Relaxed structures: Fm-3m CoSi2(111) on Cmcm NbB(010)

5 cells of CoSi2(111) on 6 of NbB(010), with [1-21] along [100]; the film is strained by +1.3% and +1.2% in the plane and −0.7% along its normal. The learned potential PET-MAD placed the film on the substrate, for up to three pairs of terminations. DFT then relaxed up to 6 Å on each side of the interface, with the rest of the substrate held and the rest of the film rigid, and the same atoms of each slab alone.

The interface (36 B, 20 Co, 36 Nb and 40 Si atoms), relaxed in r2SCAN+rVV10:
132
Lattice="0 6.5845 0 -9.4926 -3.2922 0 0 0 38.4" pbc="T T F"
Nb -8.705 -0.001 7.478
Nb -5.54 -0.001 7.478
Nb -2.376 -0.001 7.478
Nb -8.705 3.291 7.478
Nb -5.54 3.291 7.478
Nb -2.376 3.291 7.478
B -7.122 -1.651 8.215
B -7.122 1.641 8.215
B -3.958 1.641 8.215
B -0.794 1.641 8.215
B -3.958 4.934 8.215
B -0.794 4.934 8.215
B -8.703 -1.647 9.199
B -5.539 -1.647 9.199
B -8.703 1.645 9.199
B -5.539 1.645 9.199
B -2.375 1.645 9.199
B -2.375 4.937 9.199
Nb -7.119 -0.002 9.959
Nb -3.954 -0.002 9.959
Nb -0.79 -0.002 9.959
Nb -7.119 3.29 9.959
Nb -3.954 3.29 9.959
Nb -0.79 3.29 9.959
Nb -8.702 -1.645 11.776
Nb -5.537 -1.645 11.776
Nb -8.702 1.647 11.776
Nb -5.537 1.647 11.776
Nb -2.373 1.647 11.776
Nb -2.373 4.939 11.776
B -7.119 0 12.53
B -3.955 0 12.53
B -0.791 0 12.53
B -7.119 3.292 12.53
B -3.955 3.292 12.53
B -0.791 3.292 12.53
B -8.702 0 13.556
B -5.537 0 13.556
B -2.373 0 13.556
B -8.702 3.292 13.556
B -5.537 3.292 13.556
B -2.373 3.292 13.556
Nb -7.12 -1.645 14.309
Nb -7.12 1.644 14.307
Nb -3.958 1.645 14.301
Nb -0.787 1.646 14.301
Nb -3.959 4.938 14.301
Nb -0.788 4.938 14.301
Nb -2.376 -0.003 16.125
Nb -8.697 3.298 16.142
Nb -5.542 3.298 16.143
Nb -2.372 3.29 16.127
Nb -8.698 0.001 16.167
Nb -5.542 0.001 16.166
B -7.12 1.636 16.94
B -3.95 1.632 16.897
B -0.787 1.651 16.925
B -3.959 4.942 16.925
B -0.797 4.925 16.897
B -7.12 -1.628 16.98
B -2.358 1.651 17.82
B -2.389 4.943 17.82
B -8.705 -1.643 17.917
B -5.535 -1.643 17.917
B -5.526 1.65 17.853
B -8.715 1.651 17.854
Nb -0.799 -0.019 18.663
Nb -7.119 3.295 18.717
Nb -3.951 3.272 18.663
Nb -7.121 0.049 18.835
Nb -3.919 0.029 18.751
Nb -0.828 3.323 18.753
Si -8.922 -1.699 20.326
Si -5.313 -1.7 20.324
Si -3.334 1.641 20.67
Si -1.403 4.933 20.67
Si -7.117 1.646 20.786
Co -8.999 0.416 21.238
Co -5.234 0.417 21.234
Co -1.421 0.537 21.165
Co -3.321 3.828 21.163
Co -7.117 3.835 21.256
Si -3.312 -0.588 22.038
Si -9.025 2.702 22.037
Si -5.209 2.702 22.036
Si -1.426 2.706 22.039
Si -7.117 -0.61 22.088
Si -1.416 0.537 23.53
Si -3.327 3.829 23.529
Si -9.018 0.519 23.553
Si -5.216 0.519 23.551
Si -7.117 3.835 23.571
Co -7.116 -0.553 24.332
Co -3.306 -0.563 24.293
Co -9.023 2.726 24.294
Co -5.215 2.724 24.294
Co -1.436 2.73 24.295
Si -9.026 -1.665 25.036
Si -5.211 -1.666 25.036
Si -7.121 1.639 25.036
Si -3.322 1.622 25.034
Si -1.424 4.915 25.036
Si -7.127 -0.566 26.596
Si -3.33 -0.566 26.596
Si -9.025 2.726 26.596
Si -5.228 2.726 26.596
Si -1.431 2.726 26.596
Co -9.028 -1.665 27.337
Co -5.231 -1.665 27.337
Co -7.13 1.627 27.337
Co -3.333 1.627 27.337
Co -1.434 4.92 27.337
Si -9.025 0.531 28.086
Si -5.228 0.531 28.086
Si -1.431 0.531 28.086
Si -7.126 3.823 28.086
Si -3.329 3.823 28.086
Si -9.025 -1.666 29.636
Si -5.228 -1.666 29.636
Si -7.127 1.627 29.636
Si -3.33 1.627 29.636
Si -1.431 4.919 29.636
Co -9.025 0.527 30.379
Co -5.228 0.527 30.379
Co -1.431 0.527 30.379
Co -7.127 3.819 30.379
Co -3.33 3.819 30.379
Si -7.128 -0.568 30.982
Si -3.331 -0.568 30.982
Si -9.027 2.724 30.982
Si -5.23 2.724 30.982
Si -1.433 2.724 30.982

The strained slab of Fm-3m CoSi2(111) alone (20 Co and 40 Si atoms), relaxed in r2SCAN+rVV10:
60
Lattice="0 6.5845 0 -9.4926 -3.2922 0 0 0 24" pbc="T T F"
Si -9.014 -1.671 6.845
Si -5.217 -1.671 6.845
Si -7.116 1.621 6.844
Si -3.318 1.621 6.844
Si -1.42 4.913 6.844
Co -9.011 0.519 7.467
Co -5.214 0.519 7.467
Co -1.417 0.519 7.467
Co -7.112 3.811 7.467
Co -3.315 3.811 7.467
Si -7.112 -0.578 8.191
Si -3.315 -0.578 8.191
Si -9.01 2.714 8.191
Si -5.213 2.714 8.191
Si -1.416 2.714 8.191
Si -9.014 0.52 9.739
Si -5.217 0.52 9.739
Si -1.42 0.52 9.739
Si -7.115 3.812 9.739
Si -3.318 3.812 9.739
Co -7.115 -0.574 10.489
Co -3.318 -0.574 10.489
Co -9.014 2.718 10.489
Co -5.217 2.718 10.489
Co -1.42 2.718 10.489
Si -9.013 -1.672 11.206
Si -5.216 -1.672 11.206
Si -7.114 1.62 11.206
Si -3.317 1.62 11.206
Si -1.419 4.912 11.206
Si -7.116 -0.573 12.775
Si -3.319 -0.573 12.775
Si -9.014 2.719 12.775
Si -5.217 2.719 12.775
Si -1.42 2.719 12.775
Co -9.018 -1.672 13.516
Co -5.221 -1.672 13.516
Co -7.119 1.62 13.516
Co -3.322 1.62 13.516
Co -1.424 4.912 13.516
Si -9.014 0.524 14.266
Si -5.217 0.524 14.266
Si -1.42 0.524 14.266
Si -7.115 3.816 14.266
Si -3.318 3.816 14.266
Si -9.015 -1.673 15.816
Si -5.217 -1.673 15.816
Si -7.116 1.62 15.816
Si -3.319 1.62 15.816
Si -1.421 4.912 15.816
Co -9.015 0.52 16.559
Co -5.218 0.52 16.559
Co -1.421 0.52 16.559
Co -7.116 3.812 16.559
Co -3.319 3.812 16.559
Si -7.118 -0.575 17.161
Si -3.321 -0.575 17.161
Si -9.016 2.717 17.161
Si -5.219 2.717 17.161
Si -1.422 2.717 17.161
